Relaxed crystal structures

La4AsO2 (R-3m), relaxed in r2SCAN+rVV10:
{"group": "R-3m", "cell": {"a": 4.07, "c": 40.299}, "sites": [["La", "6c", 0, 0, 0.2117], ["La", "6c", 0, 0, 0.379], ["As", "3a", 0, 0, 0], ["O", "6c", 0, 0, 0.4422]]}

La4AsO2 (Pnma), relaxed in r2SCAN+rVV10:
{"group": "Pnma", "cell": {"a": 11.819, "b": 3.843, "c": 13.839}, "sites": [["As", "4c", 0.7686, 0.25, 0.6753], ["O", "4c", 0.4105, 0.25, 0.1018], ["O", "4c", 0.4594, 0.25, 0.6108], ["La", "4c", 0.1941, 0.25, 0.1538], ["La", "4c", 0.1159, 0.25, 0.4744], ["La", "4c", 0.5336, 0.25, 0.7844], ["La", "4c", 0.4029, 0.25, 0.4305]]}

La4AsO2 (C2/m), relaxed in r2SCAN+rVV10:
{"group": "I2/m", "cell": {"a": 6.652, "b": 3.908, "c": 13.813, "beta": 108.38}, "sites": [["As", "2a", 0, 0, 0], ["O", "4i", 0.492, 0, 0.2523], ["La", "4i", 0.7599, 0, 0.1477], ["La", "4i", 0.7647, 0, 0.6454]]}

La4AsO2 (P3m1), relaxed in r2SCAN+rVV10:
{"group": "P3m1", "cell": {"a": 4.069, "c": 13.51}, "sites": [["La", "1b", "1/3", "2/3", 0], ["O", "1c", "2/3", "1/3", 0.0325], ["O", "1b", "1/3", "2/3", 0.1702], ["La", "1c", "2/3", "1/3", 0.2259], ["As", "1a", 0, 0, 0.3757], ["La", "1b", "1/3", "2/3", 0.5073], ["La", "1c", "2/3", "1/3", 0.7404]]}

La4AsO2 (P-3), relaxed in r2SCAN+rVV10:
{"group": "P-3", "cell": {"a": 7.371, "c": 32.074}, "sites": [["As", "1a", 0, 0, 0], ["As", "2d", "1/3", "2/3", 0.0002], ["La", "6g", 0.3336, 0.0005, 0.0556], ["As", "6g", 0.6669, -0.0006, 0.1141], ["La", "2c", 0, 0, 0.1672], ["La", "2d", "1/3", "2/3", 0.1674], ["La", "2d", "2/3", "1/3", 0.1658], ["La", "2d", "2/3", "1/3", 0.2753], ["La", "6g", 0.1622, 0.3268, 0.2711], ["O", "6g", 0.8373, 0.6741, 0.3174], ["La", "2c", 0, 0, 0.3629], ["La", "6g", 0.5053, 0.0102, 0.3631], ["O", "2d", "2/3", "1/3", 0.4124], ["O", "6g", 0.1665, 0.3331, 0.4094], ["La", "2d", "1/3", "2/3", 0.4536], ["La", "6g", 0.8336, 0.6673, 0.4544], ["O", "1b", 0, 0, 0.5], ["O", "3f", 0.5, 0, 0.5]]}

La4AsO2 (P3), relaxed in r2SCAN+rVV10:
{"group": "P3", "cell": {"a": 7.373, "c": 38.635}, "sites": [["La", "3d", 0.6639, -0.0004, 0], ["As", "1a", 0, 0, 0.0435], ["As", "1b", "1/3", "2/3", 0.0443], ["As", "1c", "2/3", "1/3", 0.0438], ["La", "3d", 0.333, 0, 0.0926], ["As", "3d", 0.6671, -0.0003, 0.1386], ["La", "1a", 0, 0, 0.1855], ["La", "1b", "1/3", "2/3", 0.1858], ["La", "1c", "2/3", "1/3", 0.1858], ["As", "3d", 0.3392, -0.0001, 0.233], ["La", "3d", 0.6901, 0.0002, 0.2797], ["O", "1a", 0, 0, 0.3085], ["As", "1b", "1/3", "2/3", 0.3248], ["As", "1c", "2/3", "1/3", 0.3252], ["La", "1a", 0, 0, 0.3684], ["La", "3d", 0.4957, 0.0008, 0.3797], ["O", "1b", "1/3", "2/3", 0.4187], ["O", "3d", 0.8402, 0.6754, 0.4159], ["La", "1c", "2/3", "1/3", 0.4532], ["La", "3d", 0.1654, 0.3307, 0.4528], ["O", "1a", 0, 0, 0.4905], ["O", "3d", 0.4969, -0.0061, 0.4907], ["La", "1b", "1/3", "2/3", 0.5294], ["La", "3d", 0.8323, 0.6646, 0.5286], ["O", "1c", "2/3", "1/3", 0.5667], ["O", "3d", 0.167, 0.3338, 0.566], ["La", "1a", 0, 0, 0.6038], ["La", "3d", 0.4998, -0.0004, 0.6038], ["O", "1b", "1/3", "2/3", 0.6427], ["O", "3d", 0.833, 0.6661, 0.6425], ["La", "1c", "2/3", "1/3", 0.6796], ["La", "3d", 0.166, 0.3311, 0.6804], ["O", "1a", 0, 0, 0.717], ["O", "3d", 0.501, 0.0029, 0.7144], ["La", "1b", "1/3", "2/3", 0.7548], ["La", "3d", 0.8251, 0.6558, 0.756], ["O", "1c", "2/3", "1/3", 0.795], ["La", "1a", 0, 0, 0.843], ["La", "3d", 0.5287, 0.0144, 0.8356], ["La", "1c", "2/3", "1/3", 0.9135], ["La", "3d", 0.1272, 0.3313, 0.9155]]}

La4AsO2 (Cmcm), relaxed in r2SCAN+rVV10:
{"group": "Cmcm", "cell": {"a": 3.962, "b": 12.437, "c": 12.63}, "sites": [["As", "4c", 0, 0.3872, 0.25], ["O", "8f", 0, 0.1274, 0.0606], ["La", "4c", 0, 0.0704, 0.25], ["La", "8f", 0, 0.2335, 0.6055], ["La", "4b", 0, 0.5, 0]]}

La4AsO2 (I4/mmm), relaxed in r2SCAN+rVV10:
{"group": "I4/mmm", "cell": {"a": 5, "c": 26.018}, "sites": [["La", "2a", 0, 0, 0], ["La", "2b", 0, 0, 0.5], ["O", "4c", 0, 0.5, 0], ["O", "4e", 0, 0, 0.1056], ["La", "8g", 0, 0.5, 0.0958], ["La", "4e", 0, 0, 0.2041], ["As", "4e", 0, 0, 0.3209]]}

La4AsO2 (P3), relaxed in r2SCAN+rVV10:
{"group": "P3", "cell": {"a": 7.418, "c": 39.028}, "sites": [["La", "3d", 0.6661, -0.0011, 0], ["As", "1a", 0, 0, 0.0426], ["As", "1b", "1/3", "2/3", 0.0429], ["As", "1c", "2/3", "1/3", 0.0421], ["La", "3d", 0.3335, 0, 0.0908], ["As", "3d", 0.6672, -0.0003, 0.136], ["La", "1a", 0, 0, 0.1821], ["La", "1b", "1/3", "2/3", 0.1826], ["La", "1c", "2/3", "1/3", 0.1825], ["As", "3d", 0.3394, 0.0004, 0.229], ["La", "3d", 0.6897, -0.0017, 0.2749], ["O", "1a", 0, 0, 0.3037], ["As", "1b", "1/3", "2/3", 0.32], ["As", "1c", "2/3", "1/3", 0.3189], ["La", "1a", 0, 0, 0.3629], ["La", "3d", 0.4991, 0.0083, 0.3734], ["O", "3d", 0.84, 0.6751, 0.409], ["La", "1c", "2/3", "1/3", 0.4474], ["La", "3d", 0.1625, 0.3251, 0.4463], ["O", "1a", 0, 0, 0.4822], ["O", "3d", 0.4958, -0.0088, 0.4846], ["La", "1b", "1/3", "2/3", 0.5223], ["La", "3d", 0.8384, 0.6768, 0.5205], ["O", "3d", 0.1718, 0.3434, 0.5574], ["La", "1a", 0, 0, 0.5924], ["La", "3d", 0.487, -0.026, 0.6], ["O", "1b", "1/3", "2/3", 0.6414], ["La", "1c", "2/3", "1/3", 0.6891], ["La", "3d", 0.1807, 0.3615, 0.6824], ["O", "3d", 0.4963, -0.0078, 0.724], ["La", "1b", "1/3", "2/3", 0.76], ["La", "3d", 0.8278, 0.656, 0.7612], ["O", "1c", "2/3", "1/3", 0.7975], ["O", "3d", 0.1691, 0.3387, 0.7973], ["La", "1a", 0, 0, 0.8342], ["La", "3d", 0.5072, 0.0117, 0.8358], ["O", "3d", 0.8386, 0.6736, 0.8722], ["La", "1c", "2/3", "1/3", 0.9096], ["La", "3d", 0.1474, 0.3179, 0.9104]]}

La4AsO2 (P1), relaxed in r2SCAN+rVV10:
{"group": "P1", "cell": {"a": 7.368, "b": 7.373, "c": 38.942, "alpha": 90.06, "beta": 90.02, "gamma": 119.96}, "sites": [["La", "1a", 0, 0, 0], ["La", "1a", 0.0002, 0.0024, 0.2252], ["La", "1a", 0.0035, 0.5042, 0.2239], ["La", "1a", 0.0049, 0.5058, 0.9982], ["La", "1a", 0.0052, 0.5074, 0.5652], ["La", "1a", 0.0112, 0.841, 0.658], ["La", "1a", 0.028, 0.173, 0.472], ["La", "1a", 0.1624, 0.8421, 0.8425], ["La", "1a", 0.1679, 0.3349, 0.0744], ["La", "1a", 0.1684, 0.3425, 0.8416], ["La", "1a", 0.1685, 0.8353, 0.0746], ["La", "1a", 0.1721, 0.3372, 0.3003], ["La", "1a", 0.1719, 0.841, 0.3004], ["La", "1a", 0.333, 0.5023, 0.658], ["La", "1a", 0.3337, 0.1647, 0.9162], ["La", "1a", 0.3348, 0.6613, 0.9173], ["La", "1a", 0.3363, 0.17, 0.1507], ["La", "1a", 0.3364, 0.67, 0.1503], ["La", "1a", 0.3375, 0.1724, 0.3838], ["La", "1a", 0.3384, 0.174, 0.5656], ["La", "1a", 0.3383, 0.8634, 0.472], ["La", "1a", 0.3389, 0.6685, 0.3727], ["La", "1a", 0.3705, 0.8448, 0.7513], ["La", "1a", 0.5015, 0.5037, 0.9988], ["La", "1a", 0.502, 0.9999, 0.0002], ["La", "1a", 0.5044, 0.0021, 0.2251], ["La", "1a", 0.5047, 0.5072, 0.2251], ["La", "1a", 0.6478, 0.4832, 0.472], ["La", "1a", 0.6675, 0.8356, 0.8343], ["La", "1a", 0.6676, 0.337, 0.3003], ["La", "1a", 0.6692, 0.3354, 0.0744], ["La", "1a", 0.6692, 0.8361, 0.0749], ["La", "1a", 0.67, 0.324, 0.8408], ["La", "1a", 0.6701, 0.8379, 0.2999], ["La", "1a", 0.6724, 0.1804, 0.6579], ["La", "1a", 0.6718, 0.8407, 0.5649], ["La", "1a", 0.6734, 0.5344, 0.7515], ["La", "1a", 0.824, 0.6497, 0.9164], ["La", "1a", 0.8308, 0.1494, 0.9179], ["La", "1a", 0.8323, 0.1714, 0.3727], ["La", "1a", 0.8357, 0.1696, 0.1502], ["La", "1a", 0.8355, 0.6696, 0.1503], ["La", "1a", 0.8417, 0.6775, 0.3727], ["La", "1a", 0.9724, 0.144, 0.7512], ["As", "1a", 0.0039, 0.1725, 0.6119], ["As", "1a", 0.0048, 0.5061, 0.4271], ["As", "1a", 0.0073, 0.5087, 0.7089], ["As", "1a", 0.337, 0.1747, 0.7091], ["As", "1a", 0.338, 0.5127, 0.5182], ["As", "1a", 0.3405, 0.8416, 0.6119], ["As", "1a", 0.6714, 0.5087, 0.6119], ["As", "1a", 0.6714, 0.8396, 0.4268], ["As", "1a", 0.6722, 0.8412, 0.6993], ["As", "1a", 0.6776, 0.1739, 0.5182], ["As", "1a", 0.9992, 0.8341, 0.5182], ["O", "1a", 0.0029, 0.5031, 0.1117], ["O", "1a", 0.0037, 0.5049, 0.3339], ["O", "1a", 0.005, 0.0036, 0.1119], ["O", "1a", 0.0132, 0.0127, 0.3369], ["O", "1a", 0.1701, 0.3357, 0.1879], ["O", "1a", 0.1701, 0.8384, 0.1879], ["O", "1a", 0.3295, 0.6675, 0.2625], ["O", "1a", 0.3336, 0.6659, 0.0404], ["O", "1a", 0.3366, 0.1705, 0.0406], ["O", "1a", 0.3367, 0.1709, 0.2627], ["O", "1a", 0.3379, 0.173, 0.4433], ["O", "1a", 0.4973, 0.0079, 0.3369], ["O", "1a", 0.5004, 0.0034, 0.1118], ["O", "1a", 0.501, 0.5004, 0.1117], ["O", "1a", 0.5021, 0.4962, 0.337], ["O", "1a", 0.6682, 0.3362, 0.188], ["O", "1a", 0.67, 0.8345, 0.7759], ["O", "1a", 0.6701, 0.8372, 0.1873], ["O", "1a", 0.8338, 0.6654, 0.0404], ["O", "1a", 0.8367, 0.1722, 0.0395], ["O", "1a", 0.8403, 0.1782, 0.2625], ["O", "1a", 0.8405, 0.6676, 0.2625]]}

La4AsO2 (C2/m), relaxed in r2SCAN+rVV10:
{"group": "C2/m", "cell": {"a": 13.45, "b": 4.093, "c": 39.074, "beta": 92.53}, "sites": [["La", "4i", 0.0169, 0, 0.4368], ["La", "4i", 0.0718, 0, 0.0628], ["La", "4i", 0.1216, 0, 0.343], ["La", "4i", 0.1306, 0, 0.1584], ["La", "4i", 0.1382, 0, 0.2513], ["La", "4i", 0.1616, 0, 0.7077], ["La", "4i", 0.1787, 0, 0.8944], ["La", "4i", 0.2628, 0, 0.5803], ["La", "4i", 0.3621, 0, 0.015], ["La", "4i", 0.3611, 0, 0.4913], ["La", "4i", 0.3892, 0, 0.365], ["La", "4i", 0.4284, 0, 0.2049], ["As", "4i", 0.2483, 0, 0.7932], ["As", "4i", 0.4886, 0, 0.1287], ["As", "4i", 0.486, 0, 0.7098], ["O", "4i", 0.0186, 0, 0.2061], ["O", "4i", 0.1151, 0, 0.9445], ["O", "4i", 0.1841, 0, 0.0188], ["O", "4i", 0.2201, 0, 0.1071], ["O", "4i", 0.2539, 0, 0.3043], ["O", "4i", 0.4599, 0, 0.9645]]}
